Relaxed point defects in CuGaOS (P21/c)

Each is one defect in a periodic cell, named by the atoms that it adds and removes. Nearby atoms may have rearranged, and its site needn't be the most stable one. Unless it was free, the lattice is the bulk crystal's, which may come from another functional.

One interstitial H atom (Cu16Ga16HO16S16, charge +1), relaxed in HSE06:
65
Lattice="0 10.508 0 8.5968 5.254 -5.4468 -0.1543 0 -11.7668" pbc="T T T"
Cu 8.318 14.408 -17.087
S 7.223 5.366 -15.716
S 7.159 10.576 -15.723
Cu 8.361 9.087 -14.427
Cu 8.416 14.342 -14.319
O 4.5 4.289 -13.763
Cu 8.045 6.311 -13.846
O 4.41 9.519 -13.767
Ga 3.256 5.715 -13.532
Ga 3.214 10.981 -13.525
S 7.258 13.008 -12.858
S 7.259 8.035 -12.717
Ga 5.105 8.366 -12.52
Ga 5.175 13.599 -12.543
O 3.932 6.898 -12.289
O 3.935 12.163 -12.307
Cu 0.004 6.512 -11.845
H 1.405 3.741 -11.4
Cu 8.333 14.346 -11.315
Cu 8.387 9.196 -11.113
O 4.527 3.636 -10.827
O 4.485 8.892 -10.806
Ga 3.372 2.172 -10.595
Ga 3.302 7.428 -10.578
S 1.201 2.734 -10.496
S 1.17 7.831 -10.328
S 7.319 5.309 -9.878
S 7.269 10.651 -9.771
Ga 5.211 4.818 -9.572
Ga 5.176 10.05 -9.549
O 3.975 6.247 -9.339
O 3.936 11.503 -9.34
Cu 0.226 6.443 -8.81
Cu 8.455 14.435 -8.408
Cu 8.424 9.213 -8.323
O 4.552 4.251 -7.89
O 4.477 9.52 -7.873
Ga 3.301 5.67 -7.656
Ga 3.283 10.977 -7.637
S 1.234 5.008 -7.385
S 1.189 10.424 -7.381
S 7.192 7.688 -7.099
S 7.348 13.141 -6.87
Ga 5.112 8.316 -6.644
Ga 5.222 13.586 -6.643
O 3.924 6.867 -6.402
O 3.989 12.156 -6.411
Cu 0.155 6.503 -6.007
Cu 0.203 1.308 -5.87
Cu 7.611 9.247 -5.647
O 4.597 3.637 -4.938
O 4.497 8.872 -4.937
Ga 3.376 2.203 -4.706
Ga 3.296 7.412 -4.696
S 1.275 2.696 -4.381
S 1.179 7.818 -4.417
Ga 5.256 4.832 -3.707
Ga 5.186 10.051 -3.699
O 4.042 6.267 -3.461
O 4.014 11.517 -3.461
Cu 0.331 1.194 -3.005
Cu 0.154 6.521 -2.805
S 1.344 5.078 -1.41
S 1.288 10.409 -1.419
Cu 0.016 1.375 -0.122

One interstitial H atom (Cu16Ga16HO16S16, charge -1), relaxed in HSE06:
65
Lattice="0 10.508 0 8.5968 5.254 -5.4468 -0.1543 0 -11.7668" pbc="T T T"
S 7.091 10.644 -15.769
S 7.084 5.382 -15.711
Cu 8.452 11.903 -14.391
Cu 8.321 14.536 -14.28
Cu 8.436 6.597 -14.15
O 4.349 4.153 -13.705
O 4.352 9.455 -13.684
Ga 3.124 5.6 -13.473
Ga 3.161 10.901 -13.473
S 7.159 8.049 -12.912
S 7.194 13.138 -12.799
Ga 5.045 8.248 -12.422
Ga 5.072 13.526 -12.441
O 3.887 6.779 -12.304
O 3.857 12.08 -12.231
Cu 0.027 6.686 -11.775
Cu 8.233 9.36 -11.427
Cu 8.349 14.465 -11.277
H 2.478 5.41 -10.777
O 4.503 3.509 -10.697
O 4.368 8.693 -10.744
Ga 3.111 7.023 -10.557
Ga 3.238 2.088 -10.515
S 1.138 8.08 -10.298
S 1.107 2.532 -10.219
S 7.219 5.363 -9.898
S 7.119 10.602 -9.886
Cu 1.377 4.751 -9.783
Ga 5.152 4.76 -9.478
Ga 5.054 9.873 -9.546
O 3.873 11.373 -9.303
O 4.154 6.343 -9.127
Cu 8.316 9.229 -8.481
Cu 8.359 14.484 -8.465
O 4.474 4.176 -7.801
O 4.463 9.437 -7.785
Ga 3.336 5.693 -7.56
Ga 3.251 10.881 -7.592
S 1.194 5.196 -7.505
S 1.129 10.459 -7.302
S 7.29 7.88 -6.907
S 7.292 13.143 -6.916
Ga 5.166 13.5 -6.569
Ga 5.172 8.28 -6.539
O 3.943 12.065 -6.353
O 4.001 6.81 -6.268
Cu -0.057 1.519 -6.057
Cu 0.129 6.644 -6.071
Cu 8.371 14.529 -5.399
Cu 8.383 9.217 -5.323
O 4.535 3.529 -4.865
O 4.532 8.811 -4.828
Ga 3.28 2.109 -4.654
Ga 3.31 7.378 -4.607
S 1.182 2.722 -4.498
S 1.179 7.851 -4.426
Ga 5.178 4.729 -3.623
Ga 5.217 10.009 -3.589
O 3.919 6.135 -3.407
O 3.946 11.442 -3.407
Cu 0.076 1.353 -3.024
Cu -0.023 6.543 -2.971
S 1.133 5.178 -1.499
S 1.181 10.462 -1.53
Cu 0.145 1.403 -0.099
